Relaxed structures from a DFT study of these cases:
- W in place of one Mo atom 1.2 Å below the Si-terminated hexagonal MoSi2(10-11) surface
- W in place of one Mo atom 1.7 Å below the Si-terminated hexagonal MoSi2(10-11) surface
- W in place of one Mo atom 2.4 Å below the Si-terminated hexagonal MoSi2(10-11) surface
- W in place of one Mo atom 4.6 Å below the Si-terminated hexagonal MoSi2(10-11) surface

They can include metastable forms, forms that only their symmetry keeps from distorting, and reference structures, such as a clean host or a free molecule. Many lattices were held, and may come from another functional. Learned potentials proposed many of the starting structures, and made any amorphous part.

A slab (17 Mo, 40 Si and 1 W atoms), relaxed in rev-vdW-DF2 with the first 18 atoms held:
58
Lattice="8.0505 0 0 -2.6412 8.8361 0 0 0 23.8" pbc="T T F"
Si 4.406 2.539 5.5
Si 6.859 3.272 5.518
Si 3.085 6.957 5.5
Si 5.538 7.69 5.518
Si 1.932 0.578 6.096
Si 0.611 4.996 6.096
Mo 4.406 0.114 6.648
Si 6.879 0.835 6.639
Mo 3.085 4.532 6.648
Si 5.559 5.253 6.639
Mo 0.622 2.592 7.217
Mo -0.699 7.01 7.217
Si 3.085 2.107 7.795
Mo 5.548 2.862 7.786
Si 1.764 6.525 7.795
Mo 4.228 7.28 7.786
Si 0.632 0.189 8.338
Si -0.689 4.607 8.338
Si 5.499 0.479 8.894
Si 1.748 4.174 8.873
Si 4.178 4.897 8.894
Si 0.428 8.592 8.874
Si 7.31 2.183 9.499
Si 5.99 6.6 9.499
Si 4.205 2.442 10.049
Mo 1.73 1.719 10.072
Mo 0.411 6.137 10.074
Si 2.884 6.86 10.05
Mo 5.979 4.209 10.605
Mo 4.659 8.627 10.605
Mo 4.183 0.044 11.193
Si 0.401 3.708 11.215
Mo 2.862 4.462 11.191
Si -0.92 8.124 11.213
Si 5.962 1.777 11.739
Si 4.642 6.194 11.738
Si 0.348 1.35 12.319
Si -0.972 5.765 12.327
Si 2.812 2.096 12.386
Si 1.493 6.512 12.392
Si 4.601 3.824 13.026
Si 3.285 8.245 13.029
Mo 7.055 3.316 13.374
Mo 5.736 7.735 13.371
Si 1.479 4.062 13.538
Si 0.161 8.471 13.532
Mo 4.618 1.37 14.073
Mo 3.3 5.79 14.075
W 1.432 1.644 14.545
Mo 0.108 6.064 14.546
Si 7.086 0.925 14.807
Si 5.767 5.343 14.785
Si 3.244 3.355 15.179
Si 1.921 7.77 15.174
Si 5.831 3.072 15.741
Si 4.517 7.471 15.74
Si -1.178 8.052 15.742
Si 0.14 3.594 15.754

A slab (17 Mo, 40 Si and 1 W atoms), relaxed in rev-vdW-DF2 with the first 18 atoms held:
58
Lattice="8.0505 0 0 -2.6412 8.8361 0 0 0 23.8" pbc="T T F"
Si 4.406 2.539 5.5
Si 6.859 3.272 5.518
Si 3.085 6.957 5.5
Si 5.538 7.69 5.518
Si 1.932 0.578 6.096
Si 0.611 4.996 6.096
Mo 4.406 0.114 6.648
Si 6.879 0.835 6.639
Mo 3.085 4.532 6.648
Si 5.559 5.253 6.639
Mo 0.622 2.592 7.217
Mo -0.699 7.01 7.217
Si 3.085 2.107 7.795
Mo 5.548 2.862 7.786
Si 1.764 6.525 7.795
Mo 4.228 7.28 7.786
Si 0.632 0.189 8.338
Si -0.689 4.607 8.338
Si 5.498 0.478 8.894
Si 1.749 4.173 8.873
Si 4.178 4.897 8.893
Si 0.428 8.592 8.873
Si 7.31 2.183 9.499
Si 5.991 6.601 9.497
Si 4.205 2.442 10.05
Si 2.885 6.86 10.048
Mo 1.731 1.719 10.074
Mo 0.412 6.136 10.074
Mo 5.979 4.209 10.605
Mo 4.659 8.626 10.605
Mo 4.182 0.046 11.191
Si 0.402 3.707 11.214
Mo 2.865 4.463 11.192
Si -0.92 8.125 11.214
Si 5.965 1.777 11.737
Si 4.645 6.194 11.734
Si 0.349 1.346 12.325
Si -0.973 5.764 12.326
Si 2.814 2.092 12.391
Si 1.488 6.52 12.386
Si 4.606 3.818 13.027
Si 3.28 8.247 13.026
Mo 7.058 3.314 13.373
Mo 5.733 7.733 13.371
Si 1.476 4.05 13.534
Si 0.158 8.475 13.537
Mo 4.623 1.371 14.08
W 3.299 5.789 14.072
Mo 1.433 1.644 14.543
Mo 0.113 6.059 14.542
Si 7.094 0.924 14.787
Si 5.769 5.34 14.796
Si 3.232 3.367 15.183
Si 1.919 7.769 15.178
Si 5.835 3.063 15.741
Si 0.14 3.606 15.747
Si 4.503 7.467 15.743
Si -1.191 8.027 15.743

A slab (17 Mo, 40 Si and 1 W atoms), relaxed in rev-vdW-DF2 with the first 18 atoms held:
58
Lattice="8.0505 0 0 -2.6412 8.8361 0 0 0 23.8" pbc="T T F"
Si 4.406 2.539 5.5
Si 6.859 3.272 5.518
Si 3.085 6.957 5.5
Si 5.538 7.69 5.518
Si 1.932 0.578 6.096
Si 0.611 4.996 6.096
Mo 4.406 0.114 6.648
Si 6.879 0.835 6.639
Mo 3.085 4.532 6.648
Si 5.559 5.253 6.639
Mo 0.622 2.592 7.217
Mo -0.699 7.01 7.217
Si 3.085 2.107 7.795
Mo 5.548 2.862 7.786
Si 1.764 6.525 7.795
Mo 4.228 7.28 7.786
Si 0.632 0.189 8.338
Si -0.689 4.607 8.338
Si 5.498 0.478 8.893
Si 1.749 4.174 8.872
Si 4.179 4.896 8.893
Si 0.428 8.592 8.873
Si 7.31 2.183 9.498
Si 5.989 6.601 9.499
Si 2.883 6.86 10.05
Mo 1.731 1.719 10.074
Si 4.205 2.444 10.051
Mo 0.409 6.136 10.075
Mo 5.982 4.21 10.608
Mo 4.658 8.626 10.602
Mo 4.183 0.045 11.192
Si 0.405 3.707 11.212
Mo 2.866 4.462 11.191
Si -0.92 8.127 11.212
Si 5.966 1.77 11.732
Si 4.64 6.198 11.737
Si 0.348 1.343 12.324
Si -0.974 5.772 12.322
Si 2.813 2.094 12.392
Si 1.491 6.516 12.391
Si 4.594 3.83 13.032
Si 3.282 8.242 13.03
W 7.054 3.317 13.378
Mo 5.736 7.736 13.373
Si 1.484 4.059 13.532
Si 0.158 8.477 13.535
Mo 4.623 1.373 14.074
Mo 3.295 5.791 14.076
Mo 1.426 1.646 14.542
Mo 0.105 6.06 14.539
Si 7.086 0.927 14.797
Si 5.763 5.344 14.791
Si 3.237 3.353 15.179
Si 1.916 7.775 15.176
Si 4.508 7.481 15.743
Si -1.184 8.03 15.745
Si 5.83 3.067 15.752
Si 0.134 3.613 15.755

A slab (17 Mo, 40 Si and 1 W atoms), relaxed in rev-vdW-DF2 with the first 18 atoms held:
58
Lattice="8.0505 0 0 -2.6412 8.8361 0 0 0 23.8" pbc="T T F"
Si 4.406 2.539 5.5
Si 6.859 3.272 5.518
Si 3.085 6.957 5.5
Si 5.538 7.69 5.518
Si 1.932 0.578 6.096
Si 0.611 4.996 6.096
Mo 4.406 0.114 6.648
Si 6.879 0.835 6.639
Mo 3.085 4.532 6.648
Si 5.559 5.253 6.639
Mo 0.622 2.592 7.217
Mo -0.699 7.01 7.217
Si 3.085 2.107 7.795
Mo 5.548 2.862 7.786
Si 1.764 6.525 7.795
Mo 4.228 7.28 7.786
Si 0.632 0.189 8.338
Si -0.689 4.607 8.338
Si 5.5 0.477 8.892
Si 1.75 4.175 8.866
Si 4.177 4.896 8.89
Si 0.428 8.593 8.872
Si 7.312 2.182 9.498
Si 5.99 6.601 9.498
Si 4.208 2.438 10.049
Si 2.885 6.864 10.049
Mo 1.734 1.721 10.075
Mo 0.413 6.135 10.076
Mo 5.976 4.208 10.604
Mo 4.661 8.629 10.604
Mo 4.181 0.043 11.19
Si 0.394 3.703 11.22
W 2.861 4.461 11.192
Si -0.92 8.123 11.216
Si 5.963 1.773 11.739
Si 4.645 6.202 11.733
Si 0.347 1.346 12.328
Si -0.975 5.762 12.328
Si 2.812 2.09 12.395
Si 1.488 6.515 12.393
Si 4.601 3.817 13.033
Si 3.281 8.243 13.028
Mo 7.052 3.314 13.374
Mo 5.735 7.732 13.373
Si 1.476 4.054 13.536
Si 0.156 8.474 13.54
Mo 4.62 1.368 14.075
Mo 3.297 5.786 14.067
Mo 1.429 1.643 14.544
Mo 0.11 6.059 14.543
Si 7.088 0.929 14.789
Si 5.765 5.347 14.787
Si 3.237 3.353 15.176
Si 1.92 7.769 15.177
Si 5.827 3.065 15.743
Si 0.134 3.609 15.748
Si 4.505 7.477 15.739
Si -1.188 8.026 15.749
